Relaxed point defects in Lu2SiO5 (C2/c)

Each is one defect in a periodic cell, named by the atoms that it adds and removes. Nearby atoms may have rearranged, and its site needn't be the most stable one. Unless it was free, the lattice is the bulk crystal's, which may come from another functional.

As in place of one Si atom (AsLu48O120Si23, charge +1), relaxed in r2SCAN:
192
Lattice="1.6774 9.9612 8.6575 -1.6774 9.9612 -8.6575 -14.256 0 -0.0131" pbc="T T T"
O -12.012 10.425 -8.132
O -2.509 9.321 -7.792
O -8.29 9.929 -7.469
Lu -4.6 9.129 -7.244
O -14.028 8.999 -7.139
O -4.341 11.351 -7.131
Si -12.46 9.359 -6.988
Si -7.89 9.351 -6.003
As -15.012 12.681 -6.014
O -8.868 8.038 -5.869
O -6.329 8.969 -5.855
O -13.389 12.312 -5.868
Lu -1.533 9.056 -5.757
O -1.761 11.319 -5.834
Lu -8.598 12.464 -5.751
O -4.914 6.61 -5.533
O -12.054 9.947 -5.525
O -4.911 13.245 -5.533
O -10.722 5.995 -5.217
O -3.601 9.317 -5.214
O -10.702 12.631 -5.231
O -8.328 10.429 -4.867
O -1.206 7.078 -4.845
O -1.246 13.807 -4.848
Lu -10.822 8.256 -4.638
Lu -3.759 11.559 -4.599
Lu -12.242 5.016 -4.05
Lu -5.128 8.328 -4.038
Lu -12.182 11.659 -4.001
Lu -5.11 14.987 -4.042
O -7.604 6.172 -3.802
O -14.773 9.492 -3.841
O -7.599 12.81 -3.796
O -12.348 7.289 -3.46
O -12.331 13.919 -3.456
O -5.24 10.591 -3.44
O -3.889 6.674 -3.142
O -10.999 9.984 -3.133
O -3.886 13.316 -3.144
Lu -7.303 4.138 -2.919
Lu -14.425 7.479 -2.929
Lu -7.322 10.774 -2.902
O -14.221 11.906 -2.902
Lu -14.395 14.131 -2.871
O -2.48 4.317 -2.819
O -14.197 5.258 -2.789
O -9.614 7.625 -2.82
O -7.078 8.562 -2.799
O -2.499 10.961 -2.814
O -9.607 14.266 -2.815
O -7.068 15.204 -2.803
Si -0.921 3.939 -2.665
Si -8.053 7.245 -2.668
Si -0.933 10.586 -2.698
Si -8.043 13.89 -2.664
Si -10.611 3.928 -1.673
Si -3.481 7.254 -1.678
Si -10.609 10.565 -1.664
Si -3.481 13.888 -1.675
Si -10.611 17.214 -1.678
O -11.599 11.878 -1.566
O -4.451 1.926 -1.546
O -9.048 4.306 -1.528
O -11.586 5.248 -1.541
O -1.921 7.65 -1.537
O -4.465 8.562 -1.538
O -9.055 10.959 -1.514
O -1.917 14.267 -1.524
O -4.457 15.202 -1.54
O -9.051 17.596 -1.529
Lu -4.224 4.144 -1.431
Lu -11.347 7.468 -1.435
Lu -4.236 10.777 -1.409
Lu -11.335 14.106 -1.42
Lu -4.232 17.414 -1.426
O -0.521 3.369 -1.194
O -7.653 6.676 -1.198
O -0.494 10.023 -1.235
O -7.645 13.316 -1.197
O -0.505 16.626 -1.203
O -6.304 3.968 -0.893
O -13.443 7.301 -0.892
O -6.318 10.604 -0.881
O -13.435 13.932 -0.89
O -6.315 17.248 -0.886
O -11.045 2.851 -0.533
O -3.907 6.171 -0.544
O -11.058 9.493 -0.534
O -3.922 12.81 -0.542
O -11.053 16.136 -0.542
Lu -13.558 5.081 -0.354
Lu -6.396 1.692 -0.311
Lu -6.425 8.342 -0.298
Lu -13.544 11.667 -0.297
Lu -6.421 14.983 -0.296
Lu -13.545 18.306 -0.315
Lu -0.779 1.575 0.208
Lu -7.821 4.95 0.275
Lu -0.732 8.296 0.268
Lu -7.837 11.582 0.295
Lu -0.722 14.908 0.305
Lu -7.84 18.222 0.287
O -3.184 3.782 0.521
O -10.377 7.097 0.533
O -3.189 10.422 0.522
O -10.334 13.744 0.527
O -3.207 17.065 0.524
O -7.903 2.681 0.865
O -0.807 6.02 0.879
O -7.948 9.312 0.874
O -0.816 12.645 0.872
O -7.947 15.963 0.874
O -13.784 3.251 1.11
O -6.604 6.607 1.185
O -13.742 9.939 1.162
O -6.62 13.254 1.191
O -13.76 16.6 1.201
Lu -9.94 2.485 1.371
Lu -2.902 5.821 1.409
Lu -10.026 9.131 1.41
Lu -2.905 12.46 1.41
Lu -10.027 15.783 1.409
O -5.194 2.326 1.51
O -9.785 4.707 1.518
O -12.347 5.573 1.517
O -2.67 8.038 1.524
O -5.21 8.976 1.51
O -9.802 11.351 1.526
O -12.339 12.292 1.511
O -2.672 14.678 1.525
O -5.212 15.612 1.519
O -9.81 18.003 1.543
Si -3.636 2.711 1.657
Si -10.787 6.002 1.659
Si -3.649 9.352 1.657
Si -10.775 12.667 1.664
Si -3.651 15.991 1.662
Si -13.332 9.378 2.631
Si -13.338 15.982 2.647
Si -6.201 6.031 2.651
Si -6.211 12.674 2.654
O -7.178 4.716 2.788
O -4.638 5.647 2.796
O -0.076 8.082 2.789
O -11.782 8.965 2.787
O -7.187 11.356 2.785
O -4.648 12.294 2.795
O -0.067 14.678 2.774
O -11.779 15.602 2.791
Lu 0.17 5.929 2.897
Lu -6.953 9.139 2.904
Lu 0.169 12.475 2.909
Lu -6.956 15.778 2.906
O -10.398 6.581 3.128
O -3.246 9.932 3.121
O -10.367 13.244 3.128
O -1.903 6.002 3.439
O -9.041 9.305 3.438
O -1.913 12.638 3.439
O -6.644 7.105 3.786
O 0.487 10.451 3.78
O -6.654 13.745 3.792
Lu -9.131 4.944 4.026
Lu -2.04 8.271 4.035
Lu -9.137 11.58 4.027
Lu -2.02 14.901 4.031
Lu -10.566 8.334 4.606
Lu -3.443 11.666 4.606
O -13.06 6.172 4.849
O -13.045 12.832 4.844
O -5.933 9.493 4.858
O -3.543 7.278 5.202
O -10.661 10.598 5.192
O -3.54 13.925 5.2
O -9.34 6.674 5.514
O -2.234 9.987 5.507
O -9.351 13.309 5.524
Lu -5.629 7.462 5.741
Lu -12.737 10.785 5.698
O -0.806 7.635 5.845
O -12.524 8.565 5.844
O -7.933 10.954 5.848
O -5.391 11.883 5.856
Si 0.754 7.253 5.996
Si -6.371 10.57 5.993
Si -1.816 10.564 6.963
O -9.916 8.564 7.117
O -0.25 10.946 7.08
Lu -9.678 10.781 7.224
O -5.966 9.998 7.46
O -11.775 10.603 7.749
O -2.24 9.496 8.111

As in place of one Si atom (AsLu24O60Si11, charge +1), loosely relaxed in HSE06:
96
Lattice="-5.4506 0 8.651 -7.128 9.9612 -0.0065 -7.128 -9.9612 -0.0065" pbc="T T T"
Lu -7.905 -8.386 0.214
Lu -7.857 -1.667 0.27
Lu -7.823 4.956 0.297
O -3.254 -2.863 0.549
O -10.317 0.462 0.532
O -3.189 3.781 0.54
O -7.929 -3.933 0.884
O -7.896 2.688 0.871
O -7.961 9.319 0.87
O -6.645 -6.716 1.123
O -6.603 -0.029 1.174
O -6.61 6.637 1.211
Lu -10.02 -4.137 1.41
Lu -2.922 -0.835 1.422
Lu -9.94 2.491 1.37
O -5.218 -4.388 1.531
O -9.812 -1.913 1.544
O -12.349 -0.949 1.512
O -2.668 1.39 1.533
O -5.192 2.328 1.517
O -9.784 4.715 1.516
Si -10.785 -0.598 1.67
Si -3.635 2.709 1.671
Si -10.791 6.001 1.662
Si -6.207 -0.583 2.644
As -13.332 2.72 2.641
Si -6.192 6.024 2.655
O -11.765 -4.32 2.792
O -7.208 -1.874 2.794
O -4.66 -0.997 2.807
O -14.329 1.367 2.814
O -11.718 2.357 2.784
O -7.179 4.724 2.771
Lu -6.951 -4.029 2.903
Lu -14.106 -0.904 2.893
Lu -6.921 2.526 2.913
O -10.364 -6.689 3.132
O -10.39 -0.012 3.131
O -10.401 6.577 3.129
O -9.032 -3.96 3.437
O -9.025 2.677 3.422
O -9.054 9.303 3.436
O -13.768 -2.883 3.796
O -6.634 0.498 3.77
O -13.812 3.843 3.785
Lu -9.174 -1.695 4.025
Lu -9.137 4.944 4.024
Lu -9.198 -8.366 4.059
Lu -10.553 -4.942 4.616
Lu -10.508 1.706 4.649
Lu -10.575 8.314 4.616
O -13.103 -0.477 4.832
O -5.931 -3.794 4.871
O -5.907 2.861 4.872
O -10.674 -9.346 5.215
O -10.671 -2.685 5.206
O -10.65 3.958 5.203
O -9.335 -6.607 5.522
O -9.336 0.017 5.512
O -9.328 6.676 5.515
Lu -12.753 -2.488 5.735
Lu -5.624 0.809 5.718
O -7.937 -2.338 5.838
O -15.074 0.995 5.841
O -12.541 1.936 5.756
Lu -12.719 4.16 5.787
O -7.924 4.304 5.831
O -12.516 -4.713 5.874
O -5.403 -1.407 5.858
Si -13.493 -6.028 5.991
Si -6.38 -2.715 5.998
Si -13.51 0.622 5.956
Si -8.925 -6.04 6.988
Si -16.055 -2.711 6.972
Si -8.936 0.593 6.97
O -9.9 -4.725 7.123
O -14.501 -2.312 7.12
O -17.045 -1.411 7.118
O -7.38 0.989 7.091
O -9.909 1.91 7.084
O -14.491 4.294 7.136
Lu -9.672 -2.505 7.226
Lu -16.809 0.808 7.239
Lu -9.648 4.141 7.234
O -13.072 0.067 7.419
O -13.109 -6.588 7.464
O -13.098 6.671 7.454
O -11.781 -9.323 7.753
O -11.769 -2.663 7.765
O -11.746 3.969 7.763
O -16.476 -3.797 8.101
O -9.363 -0.469 8.11
O -16.489 2.841 8.112
Lu -11.882 -4.882 8.31
Lu -11.874 8.347 8.348
Lu -11.84 1.694 8.357

As in place of one Si atom (AsLu24O60Si11, atomic moments summing to 0.8 μB), relaxed in HSE06:
96
Lattice="-5.4506 0 8.651 -7.128 9.9612 -0.0065 -7.128 -9.9612 -0.0065" pbc="T T T"
Lu -7.906 -8.313 0.263
Lu -7.873 -1.653 0.266
Lu -7.827 4.941 0.277
O -3.232 -2.875 0.534
O -10.318 0.463 0.543
O -3.212 3.779 0.53
O -7.968 -3.814 0.82
O -7.917 2.685 0.873
O -7.957 9.313 0.864
O -6.625 -0.027 1.202
O -6.603 6.61 1.173
O -7.298 -6.302 1.324
Lu -10.021 -4.14 1.384
Lu -2.905 -0.841 1.417
Lu -9.976 2.487 1.409
O -5.211 -4.402 1.473
O -9.82 -1.926 1.51
O -12.338 -0.961 1.513
O -2.693 1.382 1.513
O -5.207 2.33 1.503
O -9.784 4.707 1.531
Si -10.791 5.997 1.647
Si -10.774 -0.608 1.68
Si -3.651 2.704 1.662
As -13.252 2.774 2.418
Si -6.197 6.037 2.637
Si -6.211 -0.617 2.658
O -14.332 1.411 2.706
O -11.768 -4.31 2.775
Lu -6.985 -4.19 2.846
O -7.174 -1.934 2.802
O -4.648 -0.988 2.796
O -7.176 4.73 2.782
Lu -14.082 -0.814 2.883
O -11.64 2.21 2.887
Lu -6.926 2.5 2.9
O -10.39 -6.701 3.128
O -10.335 -0.076 3.148
O -10.415 6.579 3.115
O -9.044 -3.992 3.414
O -9 2.674 3.446
O -9.041 9.325 3.434
O -13.756 -2.837 3.754
O -6.633 0.468 3.789
O -13.641 3.767 3.78
Lu -9.153 -8.336 4.031
Lu -9.125 -1.731 4.023
Lu -9.139 4.935 4.017
Lu -10.57 -4.946 4.599
Lu -10.57 8.339 4.599
Lu -10.497 1.689 4.663
O -5.965 -3.803 4.828
O -13.073 -0.438 4.839
O -5.901 2.862 4.834
O -10.657 -9.323 5.213
O -10.657 -2.701 5.188
O -10.638 3.964 5.216
O -9.33 -6.593 5.513
O -9.319 -0.008 5.538
O -9.328 6.687 5.486
Lu -12.744 -2.468 5.706
Lu -5.61 0.828 5.74
Lu -12.722 4.152 5.748
O -12.538 -4.698 5.844
O -5.4 -1.402 5.841
O -15.057 1.02 5.835
O -7.919 4.291 5.839
O -7.929 -2.349 5.857
O -12.497 1.931 5.871
Si -13.484 -6.033 5.958
Si -6.368 -2.725 5.969
Si -13.497 0.638 5.977
Si -16.053 -2.705 6.945
Si -8.938 -6.029 6.987
Si -8.924 0.585 6.991
O -9.928 -4.727 7.122
O -14.503 -2.296 7.073
O -17.047 -1.408 7.104
O -7.37 0.987 7.125
O -9.894 1.902 7.109
O -14.503 4.308 7.124
Lu -9.679 -2.509 7.22
Lu -16.805 0.813 7.237
Lu -9.661 4.132 7.231
O -13.038 -6.625 7.402
O -13.103 0.058 7.439
O -13.06 6.657 7.418
O -11.775 -2.638 7.731
O -11.771 -9.295 7.776
O -11.747 3.962 7.769
O -16.466 -3.798 8.069
O -9.363 -0.483 8.123
O -16.495 2.847 8.114
Lu -11.947 -4.855 8.305
Lu -11.86 1.7 8.345
Lu -11.878 8.352 8.347

As in place of one Si atom (AsLu24O60Si11, charge -1), relaxed in HSE06:
96
Lattice="-5.4506 0 8.651 -7.128 9.9612 -0.0065 -7.128 -9.9612 -0.0065" pbc="T T T"
Lu -7.889 -8.223 0.329
Lu -7.888 -1.633 0.265
Lu -7.844 4.934 0.26
O -3.197 -2.88 0.531
O -3.273 3.76 0.518
O -10.325 0.453 0.56
O -7.973 -3.736 0.791
O -7.955 2.688 0.882
O -7.944 9.311 0.884
O -6.635 -0.023 1.216
O -6.602 6.583 1.153
O -7.525 -6.149 1.4
Lu -9.981 -4.188 1.373
Lu -2.884 -0.84 1.422
Lu -10.041 2.479 1.442
O -5.215 -4.348 1.456
O -9.837 -1.96 1.459
O -12.331 -0.978 1.531
O -2.705 1.385 1.523
O -5.235 2.314 1.511
O -9.807 4.702 1.55
Si -10.792 6.011 1.649
Si -10.761 -0.637 1.689
Si -3.681 2.694 1.665
As -13.131 2.771 2.249
Si -6.194 6.045 2.627
Si -6.214 -0.627 2.667
O -14.322 1.453 2.661
O -11.766 -4.303 2.76
Lu -7.013 -4.284 2.812
O -7.166 -1.948 2.812
O -4.642 -0.978 2.793
O -7.174 4.736 2.802
Lu -14.058 -0.747 2.89
Lu -6.947 2.488 2.903
O -11.624 2.035 2.955
O -10.431 -6.702 3.128
O -10.404 6.598 3.112
O -10.272 -0.149 3.157
O -9.055 -3.992 3.417
O -9.029 9.345 3.444
O -9.003 2.676 3.462
O -13.746 -2.81 3.729
O -13.463 3.753 3.681
O -6.631 0.461 3.803
Lu -9.13 -8.31 4.003
Lu -9.088 -1.767 4.043
Lu -9.142 4.935 4.018
Lu -10.587 -4.94 4.59
Lu -10.564 8.363 4.599
Lu -10.488 1.66 4.673
O -5.991 -3.818 4.824
O -5.916 2.853 4.837
O -13.054 -0.433 4.861
O -10.653 -9.297 5.217
O -10.653 -2.714 5.197
O -10.634 3.962 5.216
O -9.29 -6.552 5.471
O -9.331 6.692 5.478
O -9.303 -0.03 5.571
Lu -12.743 -2.472 5.7
Lu -12.726 4.132 5.693
O -12.553 -4.697 5.825
O -5.402 -1.404 5.823
Lu -5.614 0.831 5.771
O -15.056 1.03 5.817
O -7.927 -2.36 5.889
O -12.491 1.929 5.905
O -7.923 4.284 5.854
Si -13.486 -6.035 5.958
Si -6.363 -2.735 5.967
Si -13.5 0.646 5.986
Si -16.051 -2.71 6.941
Si -8.923 -6.017 6.962
O -14.506 -2.282 7.048
Si -8.918 0.582 7.02
O -9.944 -4.744 7.133
O -17.051 -1.416 7.101
O -9.903 1.89 7.134
O -14.495 4.351 7.091
Lu -9.691 -2.518 7.234
Lu -16.802 0.806 7.24
O -7.369 1.003 7.166
Lu -9.685 4.125 7.226
O -13.013 -6.629 7.393
O -13.038 6.67 7.418
O -13.139 0.079 7.459
O -11.782 -2.616 7.716
O -11.768 -9.286 7.79
O -11.767 3.957 7.762
O -16.447 -3.814 8.057
O -9.359 -0.493 8.145
O -16.429 2.826 8.067
Lu -11.891 1.714 8.35
Lu -11.99 -4.862 8.355
Lu -11.878 8.359 8.365

As in place of one Si atom (AsLu24O60Si11, charge -2, atomic moments summing to 0.6 μB), relaxed in HSE06:
96
Lattice="-5.4506 0 8.651 -7.128 9.9612 -0.0065 -7.128 -9.9612 -0.0065" pbc="T T T"
Lu -7.832 4.937 0.212
Lu -7.813 -1.752 0.308
Lu -7.705 -8.264 0.376
O -10.267 0.469 0.46
O -3.303 3.856 0.526
O -3.149 -2.798 0.553
O -7.981 -3.976 0.855
O -7.861 2.677 0.872
O -7.868 9.337 0.874
O -6.572 -0.091 1.189
O -6.602 6.563 1.166
O -6.712 -6.495 1.339
Lu -9.961 2.506 1.335
Lu -10.074 -4.096 1.372
O -9.792 -1.921 1.373
Lu -2.827 -0.746 1.409
O -5.201 -4.183 1.503
O -12.283 -0.999 1.479
O -2.603 1.481 1.471
O -5.185 2.292 1.54
O -9.802 4.744 1.501
Si -10.723 -0.592 1.599
Si -3.64 2.737 1.648
Si -10.761 6.079 1.66
O -11.636 1.911 2.494
Si -6.169 -0.671 2.651
O -14.245 1.454 2.717
Si -6.22 6.04 2.654
O -11.787 -4.295 2.8
O -7.136 -1.989 2.791
O -4.59 -0.983 2.78
O -7.181 4.724 2.841
Lu -7.041 -4.399 2.894
Lu -14.013 -0.724 2.889
Lu -6.932 2.487 2.915
As -13.08 2.893 3.031
O -10.4 -6.644 3.112
O -10.254 -0.154 3.094
O -10.33 6.611 3.129
O -9.111 -3.878 3.384
O -9.027 2.66 3.407
O -8.962 9.366 3.406
O -13.752 -2.8 3.744
O -6.619 0.426 3.769
Lu -8.95 -8.09 4.041
Lu -9.065 -1.734 4.043
Lu -9.174 4.91 4.016
O -7.601 -6.222 4.081
Lu -10.602 1.646 4.487
Lu -10.543 -4.934 4.59
Lu -10.475 8.409 4.577
O -6.009 -3.905 4.859
O -13.022 -0.461 4.884
O -5.974 2.807 4.897
O -10.706 3.897 5.141
O -10.613 -9.298 5.168
O -10.632 -2.669 5.228
O -9.325 0.102 5.528
O -9.342 6.664 5.499
Lu -12.906 3.949 5.583
O -9.651 -6.703 5.707
Lu -12.732 -2.524 5.721
Lu -5.58 0.783 5.729
O -12.522 -4.74 5.785
O -5.348 -1.463 5.778
O -7.899 -2.32 5.869
O -14.972 1.071 5.876
O -7.939 4.304 5.861
Si -13.504 -6.041 6
Si -6.345 -2.763 5.956
Si -13.45 0.573 6.056
O -12.378 1.805 6.056
Si -16.056 -2.706 6.945
Si -9.019 -6.033 7.04
Si -8.878 0.66 6.993
O -14.484 -2.397 7.087
O -16.989 -1.358 7.05
O -7.305 0.976 7.135
O -14.563 4.221 7.111
O -9.887 -4.663 7.17
Lu -16.801 0.888 7.166
O -9.825 1.966 7.233
Lu -9.755 4.16 7.183
Lu -9.665 -2.465 7.256
O -13.086 6.698 7.444
O -13.069 -6.57 7.473
O -13.118 -0.049 7.506
O -11.73 -9.317 7.749
O -11.757 -2.692 7.744
O -11.821 3.956 7.681
O -16.576 -3.75 8.071
O -9.337 -0.439 8.106
O -16.592 2.892 8.195
Lu -11.825 8.341 8.346
Lu -11.85 -4.929 8.412
Lu -11.82 1.656 8.354

As in place of one Si atom (AsLu24O60Si11, charge -3), loosely relaxed in HSE06:
96
Lattice="-5.4506 0 8.651 -7.128 9.9612 -0.0065 -7.128 -9.9612 -0.0065" pbc="T T T"
Lu -7.818 4.915 0.187
Lu -7.829 -1.729 0.302
Lu -7.652 -8.281 0.504
O -10.351 0.502 0.513
O -3.364 3.883 0.497
O -3.177 -2.732 0.554
O -8.008 -3.978 0.85
O -7.89 9.288 0.827
O -7.897 2.675 0.895
O -6.619 -0.062 1.206
O -6.577 6.521 1.158
O -6.512 -6.418 1.338
O -9.811 -1.915 1.341
O -2.669 1.488 1.348
Lu -10.104 -4.089 1.364
Lu -2.839 -0.721 1.42
Lu -10.02 2.515 1.428
O -9.686 4.85 1.391
O -5.22 -4.082 1.458
O -12.299 -1.032 1.52
O -5.208 2.313 1.541
Si -10.747 -0.602 1.627
Si -3.655 2.748 1.616
Si -10.75 6.093 1.625
As -12.236 3.539 2.547
O -14.492 1.339 2.636
Si -6.201 -0.665 2.658
Si -6.225 6.021 2.66
O -11.789 -4.303 2.822
O -7.178 -1.977 2.784
O -4.629 -0.991 2.775
O -11.736 1.826 2.835
Lu -7.092 -4.435 2.917
Lu -14.067 -0.681 2.886
Lu -6.936 2.48 2.929
O -7.166 4.695 2.86
O -10.355 -6.62 3.061
O -10.229 -0.171 3.11
O -10.39 6.546 3.138
O -9.136 -3.867 3.367
O -9.015 2.663 3.443
O -9.01 9.159 3.37
O -13.782 -2.844 3.755
O -6.632 0.425 3.792
Lu -8.815 -7.946 4.034
Lu -9.171 4.919 4.003
Lu -9.064 -1.749 4.061
O -7.622 -6.125 4.234
Lu -10.536 -4.938 4.596
Lu -10.52 1.626 4.61
Lu -10.521 8.382 4.569
O -5.989 -3.86 4.83
O -13.067 -0.52 4.905
O -5.978 2.804 4.933
O -10.709 3.907 5.125
O -10.623 -9.319 5.162
O -10.647 -2.694 5.229
Lu -12.976 3.976 5.494
O -9.362 6.648 5.511
O -9.302 0.007 5.566
Lu -12.757 -2.552 5.697
O -9.72 -6.689 5.762
O -12.507 -4.763 5.844
O -5.383 -1.445 5.812
Lu -5.569 0.783 5.764
O -7.911 -2.365 5.891
O -14.99 1.065 5.857
O -12.44 1.834 5.868
O -7.936 4.314 5.874
Si -13.512 -6.056 6.047
Si -6.346 -2.766 5.966
Si -13.468 0.577 6.017
Si -16.069 -2.692 6.942
Si -8.877 0.643 7.011
Si -9.009 -6.013 7.061
O -14.494 -2.38 7.085
O -16.992 -1.347 7.055
Lu -16.812 0.912 7.141
O -7.314 0.961 7.148
O -9.854 1.957 7.109
O -14.552 4.248 7.081
O -9.868 -4.637 7.222
Lu -9.782 4.186 7.15
Lu -9.68 -2.431 7.264
O -13.049 6.67 7.432
O -13.104 -6.558 7.538
O -13.116 0.033 7.499
O -11.782 -2.651 7.729
O -11.823 3.888 7.664
O -11.719 -9.302 7.782
O -16.594 -3.733 8.068
O -9.411 -0.404 8.131
O -16.515 2.877 8.201
Lu -11.866 -4.872 8.369
Lu -11.846 1.7 8.351
Lu -11.819 8.329 8.361

Ti in place of one Lu atom (Lu23O60Si12Ti, charge -1, atomic moments summing to 1.7 μB), loosely relaxed in r2SCAN:
96
Lattice="-5.4506 0 8.651 -7.128 9.9612 -0.0065 -7.128 -9.9612 -0.0065" pbc="T T T"
Lu -7.833 -8.372 0.277
Lu -7.83 -1.692 0.286
Lu -7.834 4.956 0.291
O -3.224 -2.845 0.549
O -10.357 0.482 0.517
O -3.237 3.816 0.553
O -7.942 -3.972 0.873
O -7.939 2.678 0.867
O -7.942 9.302 0.892
O -6.62 -6.697 1.176
O -6.62 -0.026 1.209
O -6.599 6.597 1.186
Lu -10.047 2.488 1.34
Lu -10.032 -4.119 1.393
Lu -2.899 -0.81 1.428
O -5.221 -4.319 1.517
O -9.783 -1.908 1.507
O -12.328 -1.022 1.536
O -2.684 1.394 1.456
O -5.213 2.332 1.531
O -9.805 4.72 1.509
Si -10.773 -0.596 1.641
Si -3.644 2.704 1.674
Si -10.788 6.027 1.667
Si -13.333 2.704 2.639
Si -6.203 -0.604 2.673
Si -6.198 6.025 2.65
O -11.766 -4.331 2.784
O -7.185 -1.918 2.806
O -4.644 -0.995 2.804
O -14.314 1.397 2.81
O -11.77 2.318 2.768
O -7.186 4.717 2.796
Lu -6.958 -4.133 2.911
Lu -14.085 -0.824 2.902
Lu -6.966 2.489 2.906
O -10.363 -6.716 3.143
O -10.363 -0.038 3.12
O -10.395 6.579 3.142
O -9.05 -3.944 3.423
O -9.051 2.673 3.424
O -9.035 9.306 3.445
O -13.745 -2.854 3.78
O -6.64 0.475 3.804
O -13.735 3.804 3.763
Lu -9.147 -1.686 4.036
Lu -9.153 4.925 4.017
Lu -9.123 -8.334 4.141
Lu -10.557 -4.935 4.599
Lu -10.572 1.705 4.589
Lu -10.553 8.353 4.643
O -5.917 2.863 4.842
O -5.961 -3.792 4.876
O -13.08 -0.468 4.862
O -10.67 -9.339 5.179
O -10.67 -2.671 5.202
O -10.676 3.959 5.202
O -9.214 -6.483 5.434
O -9.352 0.055 5.505
O -9.285 6.65 5.484
Lu -12.754 -2.495 5.739
Lu -12.765 4.141 5.741
O -5.419 -1.383 5.83
Lu -5.577 0.844 5.763
O -7.938 4.281 5.838
O -12.531 -4.716 5.854
O -7.951 -2.327 5.854
O -15.07 0.976 5.917
O -12.536 1.925 5.852
Si -13.5 -6.038 5.976
Si -6.383 -2.695 6.002
Si -13.512 0.604 6.012
Si -16.058 -2.702 6.944
Si -8.918 -6.038 6.966
O -17.076 -1.428 7.01
Si -8.931 0.608 6.978
O -9.919 -4.731 7.125
O -14.496 -2.322 7.125
O -7.368 0.977 7.116
O -9.901 1.929 7.136
Lu -9.684 -2.516 7.242
Ti -16.85 0.785 7.23
Lu -9.677 4.146 7.232
O -14.489 4.333 7.152
O -13.094 -6.626 7.438
O -13.031 0.016 7.453
O -13.098 6.704 7.463
O -11.776 -9.37 7.782
O -11.766 -2.688 7.77
O -11.761 3.973 7.766
O -16.502 2.825 8.047
O -16.499 -3.775 8.089
O -9.373 -0.481 8.102
Lu -11.827 8.372 8.342
Lu -11.873 -4.961 8.35
Lu -11.855 1.706 8.362

Ti in place of one Lu atom (Lu23O60Si12Ti, charge +1), loosely relaxed in r2SCAN:
96
Lattice="-5.4506 0 8.651 -7.128 9.9612 -0.0065 -7.128 -9.9612 -0.0065" pbc="T T T"
Lu -7.832 -8.331 0.3
Lu -7.785 -1.718 0.297
Lu -7.865 4.916 0.301
O -10.518 0.448 0.374
O -3.222 3.835 0.549
O -3.192 -2.856 0.551
O -7.898 9.341 0.841
O -7.946 -3.968 0.877
O -7.966 2.636 0.868
O -6.604 -6.692 1.178
O -6.583 -0.025 1.205
O -6.641 6.589 1.19
Lu -10.039 -4.093 1.388
Lu -2.888 -0.804 1.381
O -2.66 1.414 1.444
Lu -10.055 2.451 1.363
O -5.232 -4.287 1.522
O -9.779 -1.883 1.456
O -5.213 2.337 1.508
O -9.866 4.663 1.461
O -12.346 -1.053 1.565
Si -10.797 -0.609 1.596
Si -3.649 2.715 1.653
Si -10.788 6.01 1.654
Si -6.176 -0.604 2.664
Si -13.332 2.723 2.652
Si -6.218 6.02 2.654
O -11.783 -4.327 2.776
O -7.174 -1.901 2.801
O -4.611 -0.986 2.809
O -14.321 1.414 2.823
O -11.776 2.326 2.779
O -7.207 4.709 2.782
Lu -6.962 -4.119 2.914
Lu -14.097 -0.821 2.918
Lu -6.969 2.487 2.885
O -10.308 0.046 3.006
O -10.386 -6.736 3.139
O -10.35 6.565 3.125
O -9.062 -3.926 3.411
O -9.061 2.686 3.414
O -9.071 9.36 3.454
O -13.771 -2.858 3.784
O -6.577 0.475 3.814
O -13.749 3.817 3.774
Lu -9.143 -1.663 4.015
Lu -9.147 4.913 4.04
Lu -9.098 -8.303 4.08
Lu -10.566 -4.929 4.575
Lu -10.581 1.728 4.601
Lu -10.557 8.295 4.587
O -5.948 2.856 4.843
O -5.905 -3.755 4.859
O -13.186 -0.459 4.901
O -10.655 -2.662 5.199
O -10.682 3.956 5.218
O -10.567 -9.235 5.432
O -9.215 -6.501 5.383
O -9.316 0.086 5.461
O -9.346 6.715 5.534
Lu -12.747 -2.5 5.744
O -7.914 -2.295 5.828
Lu -5.611 0.859 5.751
Lu -12.772 4.154 5.754
O -12.518 -4.722 5.854
O -5.344 -1.373 5.908
O -12.606 1.92 5.865
O -7.939 4.321 5.864
Si -13.503 -6.03 5.981
Si -6.354 -2.683 5.997
O -15.18 0.95 6.027
Si -13.584 0.607 6.068
Si -8.925 -6.106 6.921
Si -16.043 -2.663 6.984
Si -8.906 0.604 6.951
O -14.474 -2.355 7.143
O -16.974 -1.288 7.124
O -7.323 0.95 7.118
O -9.877 1.922 7.128
O -9.905 -4.808 7.169
Lu -9.649 -2.561 7.232
Ti -16.915 0.742 7.233
O -14.506 4.231 7.172
Lu -9.694 4.155 7.25
O -13.076 -6.65 7.428
O -13.089 0.02 7.497
O -13.105 6.665 7.451
O -11.736 -2.7 7.759
O -18.682 0.685 7.813
O -11.774 3.96 7.778
O -16.546 2.619 7.885
O -16.578 -3.714 8.107
O -9.34 -0.504 8.061
Lu -11.857 1.699 8.349
Lu -11.882 -4.947 8.353
Lu -11.826 8.26 8.393
